Relaxed structures from a DFT study of atomic Si adsorbed on Co/Si-terminated CoSi(100) precovered with 16.2 Si per nm²

They can include metastable forms and reference structures, such as a clean host or a free molecule. Learned potentials proposed many of the starting structures, and made any amorphous part.

A slab (Co48Si68), relaxed in rev-vdW-DF2 with the first 48 atoms held:
116
Lattice="12.4992 0 0 -3.1248 9.3744 0 0 0 25" pbc="T T F"
Co 0 2.219 6
Co 6.25 2.219 6
Co 3.125 5.344 6
Co 9.374 5.344 6
Co 0 8.469 6
Co 6.25 8.469 6
Si 0.983 0 6.055
Si 7.232 0 6.055
Si 4.107 3.125 6.055
Si 10.357 3.125 6.055
Si 0.983 6.25 6.055
Si 7.232 6.25 6.055
Si 4.687 0.58 6.874
Si 10.937 0.58 6.874
Co 2.468 1.562 6.929
Co 8.718 1.562 6.929
Si 1.562 3.704 6.874
Si 7.812 3.704 6.874
Co -0.657 4.687 6.929
Co 5.593 4.687 6.929
Si -1.562 6.829 6.874
Si 4.687 6.829 6.874
Co 2.468 7.812 6.929
Co 8.718 7.812 6.929
Co 4.687 2.468 8.21
Co 10.937 2.468 8.21
Co 1.562 5.593 8.21
Co 7.812 5.593 8.21
Co -1.562 8.718 8.21
Co 4.687 8.718 8.21
Si 0.58 1.562 8.264
Si 6.829 1.562 8.264
Si 3.704 4.687 8.264
Si 9.954 4.687 8.264
Si 0.58 7.812 8.264
Si 6.829 7.812 8.264
Co 5.344 0 9.139
Co 11.594 0 9.139
Si 3.125 0.983 9.084
Si 9.374 0.983 9.084
Co 2.219 3.125 9.139
Co 8.469 3.125 9.139
Si 0 4.107 9.084
Si 6.25 4.107 9.084
Co -0.906 6.25 9.139
Co 5.344 6.25 9.139
Si 3.125 7.232 9.084
Si 9.374 7.232 9.084
Co 0.024 2.23 10.424
Co 6.234 2.208 10.434
Co 3.129 5.325 10.437
Co 9.373 5.339 10.425
Co 6.248 8.449 10.422
Co 0.004 8.465 10.438
Si 0.992 0.01 10.476
Si 7.231 0.004 10.466
Si 4.109 3.117 10.499
Si 10.363 3.142 10.455
Si 0.982 6.241 10.489
Si 7.236 6.249 10.491
Si 4.703 0.566 11.318
Si 10.93 0.574 11.257
Co 8.711 1.563 11.321
Si 1.573 3.702 11.325
Si 7.807 3.718 11.276
Co -0.64 4.692 11.343
Si -1.57 6.844 11.28
Si 4.702 6.804 11.298
Co 2.472 7.799 11.342
Co 8.725 7.832 11.338
Co 2.502 1.567 11.357
Co 5.606 4.671 11.36
Co 10.972 2.424 12.558
Co 4.721 8.701 12.616
Si 0.617 1.57 12.709
Si 6.832 1.568 12.731
Si 9.958 4.644 12.726
Si 3.752 4.659 12.736
Co 1.578 5.553 12.698
Co 7.827 5.612 12.661
Si 6.842 7.843 12.738
Co -1.561 8.733 12.682
Co 4.694 2.419 12.753
Si 0.584 7.761 12.767
Si 3.124 7.107 13.43
Si 3.14 0.907 13.503
Si 9.379 0.946 13.48
Co 8.453 3.092 13.499
Si -0.067 4.042 13.548
Si 6.293 3.997 13.515
Co -0.96 6.181 13.472
Si 9.412 7.206 13.48
Co 11.522 0.033 13.56
Co 2.233 9.273 13.613
Co 2.202 3.152 13.658
Co 5.341 6.201 13.661
Si 4.304 8.895 14.802
Si 11.406 2.094 14.858
Si 7.295 6.297 14.953
Si 4.689 2.721 15.116
Si 2.127 5.093 15.083
Si -1.548 9.072 15.05
Si 8.803 4.479 15.252
Si 1.201 1.956 15.393
Si 0.808 8.636 15.393
Si 0.245 6.336 15.458
Si 10.445 6.157 15.614
Si 7.971 8.463 15.637
Si 9.202 2.252 15.732
Si 3.971 6.507 15.68
Si 5.641 4.855 15.922
Si 5.625 0.664 16.029
Si 2.769 3.282 16.447
Si 9.071 0.025 16.489
Si -2.564 8.065 16.975
Si 3.914 8.387 17.295

A slab (Co48Si68), relaxed in rev-vdW-DF2 with the first 48 atoms held:
116
Lattice="12.4992 0 0 -3.1248 9.3744 0 0 0 25" pbc="T T F"
Co 0 2.219 6
Co 6.25 2.219 6
Co 3.125 5.344 6
Co 9.374 5.344 6
Co 0 8.469 6
Co 6.25 8.469 6
Si 0.983 0 6.055
Si 7.232 0 6.055
Si 4.107 3.125 6.055
Si 10.357 3.125 6.055
Si 0.983 6.25 6.055
Si 7.232 6.25 6.055
Si 4.687 0.58 6.874
Si 10.937 0.58 6.874
Co 2.468 1.562 6.929
Co 8.718 1.562 6.929
Si 1.562 3.704 6.874
Si 7.812 3.704 6.874
Co -0.657 4.687 6.929
Co 5.593 4.687 6.929
Si -1.562 6.829 6.874
Si 4.687 6.829 6.874
Co 2.468 7.812 6.929
Co 8.718 7.812 6.929
Co 4.687 2.468 8.21
Co 10.937 2.468 8.21
Co 1.562 5.593 8.21
Co 7.812 5.593 8.21
Co -1.562 8.718 8.21
Co 4.687 8.718 8.21
Si 0.58 1.562 8.264
Si 6.829 1.562 8.264
Si 3.704 4.687 8.264
Si 9.954 4.687 8.264
Si 0.58 7.812 8.264
Si 6.829 7.812 8.264
Co 5.344 0 9.139
Co 11.594 0 9.139
Si 3.125 0.983 9.084
Si 9.374 0.983 9.084
Co 2.219 3.125 9.139
Co 8.469 3.125 9.139
Si 0 4.107 9.084
Si 6.25 4.107 9.084
Co -0.906 6.25 9.139
Co 5.344 6.25 9.139
Si 3.125 7.232 9.084
Si 9.374 7.232 9.084
Co 0.012 2.223 10.434
Co 6.248 2.215 10.434
Co 3.128 5.328 10.425
Co 9.373 5.328 10.445
Co 0.005 8.459 10.434
Co 6.25 8.46 10.424
Si 0.992 0.005 10.476
Si 7.234 0.012 10.473
Si 4.108 3.121 10.474
Si 10.361 3.13 10.465
Si 0.986 6.247 10.481
Si 7.24 6.244 10.503
Si 4.691 0.558 11.3
Si 10.942 0.574 11.271
Si 1.581 3.709 11.308
Si 7.816 3.727 11.296
Co -0.627 4.693 11.337
Co 5.62 4.689 11.335
Si -1.558 6.845 11.279
Si 4.703 6.817 11.281
Co 8.726 7.809 11.346
Co 2.48 1.571 11.351
Co 8.716 1.581 11.363
Co 2.468 7.796 11.354
Co 10.95 2.424 12.64
Co 4.706 8.68 12.627
Si 6.816 1.548 12.721
Si 0.619 1.592 12.7
Co 4.667 2.421 12.651
Si 9.973 4.617 12.703
Si 3.735 4.672 12.682
Co 1.585 5.555 12.701
Si 6.837 7.849 12.73
Co -1.535 8.754 12.67
Co 7.858 5.614 12.76
Si 0.595 7.785 12.787
Si 6.242 3.973 13.441
Si 3.15 7.116 13.447
Si 3.14 0.883 13.528
Si 9.362 0.878 13.49
Si -0.047 4.049 13.516
Co -0.934 6.184 13.482
Si 9.447 7.191 13.462
Co 8.382 3.078 13.603
Co 5.349 6.184 13.612
Co 2.28 9.29 13.599
Co 8.477 9.365 13.569
Co 2.228 3.164 13.719
Si 11.241 1.999 14.875
Si 4.314 8.932 14.906
Si 4.367 2.793 14.957
Si 7.203 6.425 14.993
Si -2.024 9.29 14.959
Si 2.099 5.281 15.074
Si 8.85 4.677 15.15
Si 0.256 6.617 15.417
Si 1.043 2.215 15.488
Si 0.806 8.969 15.467
Si -2.029 6.321 15.627
Si 5.407 4.839 15.687
Si 4.001 6.686 15.714
Si 7.975 8.534 15.748
Si 5.733 1.036 15.829
Si 7.648 2.623 15.879
Si 9.402 0.949 15.968
Si 2.659 3.498 16.543
Si -2.496 8.201 17.047
Si 7.317 4.743 17.113

A slab (Co48Si68), relaxed in rev-vdW-DF2 with the first 48 atoms held:
116
Lattice="12.4992 0 0 -3.1248 9.3744 0 0 0 25" pbc="T T F"
Co 0 2.219 6
Co 6.25 2.219 6
Co 3.125 5.344 6
Co 9.374 5.344 6
Co 0 8.469 6
Co 6.25 8.469 6
Si 0.983 0 6.055
Si 7.232 0 6.055
Si 4.107 3.125 6.055
Si 10.357 3.125 6.055
Si 0.983 6.25 6.055
Si 7.232 6.25 6.055
Si 4.687 0.58 6.874
Si 10.937 0.58 6.874
Co 2.468 1.562 6.929
Co 8.718 1.562 6.929
Si 1.562 3.704 6.874
Si 7.812 3.704 6.874
Co -0.657 4.687 6.929
Co 5.593 4.687 6.929
Si -1.562 6.829 6.874
Si 4.687 6.829 6.874
Co 2.468 7.812 6.929
Co 8.718 7.812 6.929
Co 4.687 2.468 8.21
Co 10.937 2.468 8.21
Co 1.562 5.593 8.21
Co 7.812 5.593 8.21
Co -1.562 8.718 8.21
Co 4.687 8.718 8.21
Si 0.58 1.562 8.264
Si 6.829 1.562 8.264
Si 3.704 4.687 8.264
Si 9.954 4.687 8.264
Si 0.58 7.812 8.264
Si 6.829 7.812 8.264
Co 5.344 0 9.139
Co 11.594 0 9.139
Si 3.125 0.983 9.084
Si 9.374 0.983 9.084
Co 2.219 3.125 9.139
Co 8.469 3.125 9.139
Si 0 4.107 9.084
Si 6.25 4.107 9.084
Co -0.906 6.25 9.139
Co 5.344 6.25 9.139
Si 3.125 7.232 9.084
Si 9.374 7.232 9.084
Co 0.002 2.22 10.438
Co 6.25 2.212 10.425
Co 3.121 5.33 10.417
Co 9.38 5.333 10.45
Co -0.002 8.449 10.436
Co 6.259 8.463 10.43
Si 7.24 0.012 10.465
Si 4.112 3.127 10.465
Si 10.355 3.13 10.476
Si 0.976 6.245 10.474
Si 7.251 6.253 10.507
Si -2.136 9.366 10.482
Si 4.688 0.564 11.282
Si 10.951 0.57 11.283
Co 2.475 1.567 11.337
Si 1.568 3.696 11.298
Si 7.813 3.73 11.29
Co 5.628 4.69 11.324
Si -1.557 6.823 11.317
Si 4.7 6.821 11.274
Co 2.473 7.804 11.319
Co 8.724 1.577 11.355
Co -0.657 4.692 11.367
Co 8.743 7.809 11.383
Co 4.667 2.444 12.635
Co 1.585 5.541 12.65
Co 4.705 8.696 12.619
Si 0.619 1.57 12.708
Si 6.809 1.551 12.711
Co 10.94 2.415 12.664
Si 3.728 4.673 12.667
Si 6.842 7.845 12.746
Co -1.526 8.718 12.693
Si 9.956 4.61 12.768
Co 7.862 5.63 12.758
Si 0.6 7.757 12.765
Si 3.112 7.121 13.399
Si 3.175 0.908 13.475
Si 9.348 0.883 13.497
Si -0.033 4.014 13.511
Si 6.221 4.008 13.457
Co 5.3 6.195 13.543
Co 8.348 3.053 13.551
Co -0.872 6.134 13.599
Si 9.477 7.188 13.576
Co 2.26 9.298 13.556
Co 8.494 9.355 13.596
Co 2.198 3.162 13.701
Si 11.272 1.965 14.899
Si 4.364 2.908 14.933
Si 4.287 8.89 14.904
Si 1.971 5.378 15.012
Si 7.099 6.367 14.963
Si -1.715 9.276 14.96
Si 8.543 4.544 15.214
Si 0.888 8.974 15.419
Si 1.077 2.155 15.492
Si 10.462 5.797 15.548
Si 4.005 6.616 15.593
Si 5.731 1.131 15.737
Si 0.213 6.722 15.732
Si 7.908 8.451 15.681
Si 5.51 4.855 15.9
Si 9.427 0.879 15.956
Si 7.718 2.505 16.005
Si 2.623 3.595 16.461
Si -2.515 7.9 16.698
Si -1.091 6.275 17.701

A slab (Co48Si67), relaxed in rev-vdW-DF2 with the first 48 atoms held:
115
Lattice="12.4992 0 0 -3.1248 9.3744 0 0 0 25" pbc="T T F"
Co 0 2.219 6
Co 6.25 2.219 6
Co 3.125 5.344 6
Co 9.374 5.344 6
Co 0 8.469 6
Co 6.25 8.469 6
Si 0.983 0 6.055
Si 7.232 0 6.055
Si 4.107 3.125 6.055
Si 10.357 3.125 6.055
Si 0.983 6.25 6.055
Si 7.232 6.25 6.055
Si 4.687 0.58 6.874
Si 10.937 0.58 6.874
Co 2.468 1.562 6.929
Co 8.718 1.562 6.929
Si 1.562 3.704 6.874
Si 7.812 3.704 6.874
Co -0.657 4.687 6.929
Co 5.593 4.687 6.929
Si -1.562 6.829 6.874
Si 4.687 6.829 6.874
Co 2.468 7.812 6.929
Co 8.718 7.812 6.929
Co 4.687 2.468 8.21
Co 10.937 2.468 8.21
Co 1.562 5.593 8.21
Co 7.812 5.593 8.21
Co -1.562 8.718 8.21
Co 4.687 8.718 8.21
Si 0.58 1.562 8.264
Si 6.829 1.562 8.264
Si 3.704 4.687 8.264
Si 9.954 4.687 8.264
Si 0.58 7.812 8.264
Si 6.829 7.812 8.264
Co 5.344 0 9.139
Co 11.594 0 9.139
Si 3.125 0.983 9.084
Si 9.374 0.983 9.084
Co 2.219 3.125 9.139
Co 8.469 3.125 9.139
Si 0 4.107 9.084
Si 6.25 4.107 9.084
Co -0.906 6.25 9.139
Co 5.344 6.25 9.139
Si 3.125 7.232 9.084
Si 9.374 7.232 9.084
Co 0.018 2.224 10.422
Co 6.241 2.201 10.433
Co 3.13 5.337 10.429
Co 9.375 5.343 10.426
Co 0.004 8.461 10.44
Co 6.242 8.45 10.432
Si 0.987 0.004 10.478
Si 4.113 3.116 10.485
Si 10.36 3.139 10.457
Si 0.98 6.243 10.487
Si 7.237 6.253 10.494
Si 4.11 9.371 10.491
Si 4.703 0.56 11.311
Si 10.927 0.57 11.268
Co 8.721 1.564 11.326
Si 1.572 3.695 11.31
Si 7.814 3.715 11.276
Co -0.644 4.687 11.336
Co 5.615 4.667 11.331
Si -1.571 6.84 11.287
Si 4.712 6.819 11.307
Co 8.72 7.829 11.348
Co 2.495 1.567 11.352
Co 2.474 7.8 11.351
Co 10.967 2.426 12.568
Si 0.621 1.568 12.708
Co 4.698 2.418 12.702
Si 3.752 4.644 12.699
Si 9.959 4.646 12.732
Co 1.582 5.532 12.674
Co 7.841 5.624 12.663
Co -1.562 8.732 12.68
Co 4.712 8.723 12.7
Si 6.838 1.541 12.751
Si 0.584 7.752 12.781
Si 6.833 7.847 12.769
Si 3.139 7.105 13.416
Si 3.16 0.878 13.482
Si 9.357 0.94 13.514
Co 8.447 3.097 13.486
Si -0.047 4.032 13.523
Si 6.297 3.978 13.472
Co -0.944 6.167 13.473
Si 9.414 7.221 13.505
Co 11.536 0.042 13.56
Co 5.349 6.144 13.575
Co 2.216 9.259 13.607
Co 2.241 3.118 13.666
Si 11.39 2.092 14.86
Si 2.116 5.174 15.046
Si 7.279 6.298 14.953
Si 4.258 8.876 15.033
Si 4.588 2.743 15.058
Si -1.598 9.115 15.053
Si 8.797 4.446 15.267
Si 1.169 1.999 15.417
Si 0.811 8.748 15.447
Si 0.243 6.438 15.46
Si 10.45 6.131 15.595
Si 4.011 6.547 15.598
Si 7.801 8.527 15.632
Si 9.205 2.208 15.743
Si 5.593 4.859 15.826
Si 5.618 0.828 16.038
Si 2.721 3.374 16.428
Si 8.95 0.056 16.768
Si -2.679 8.037 16.885
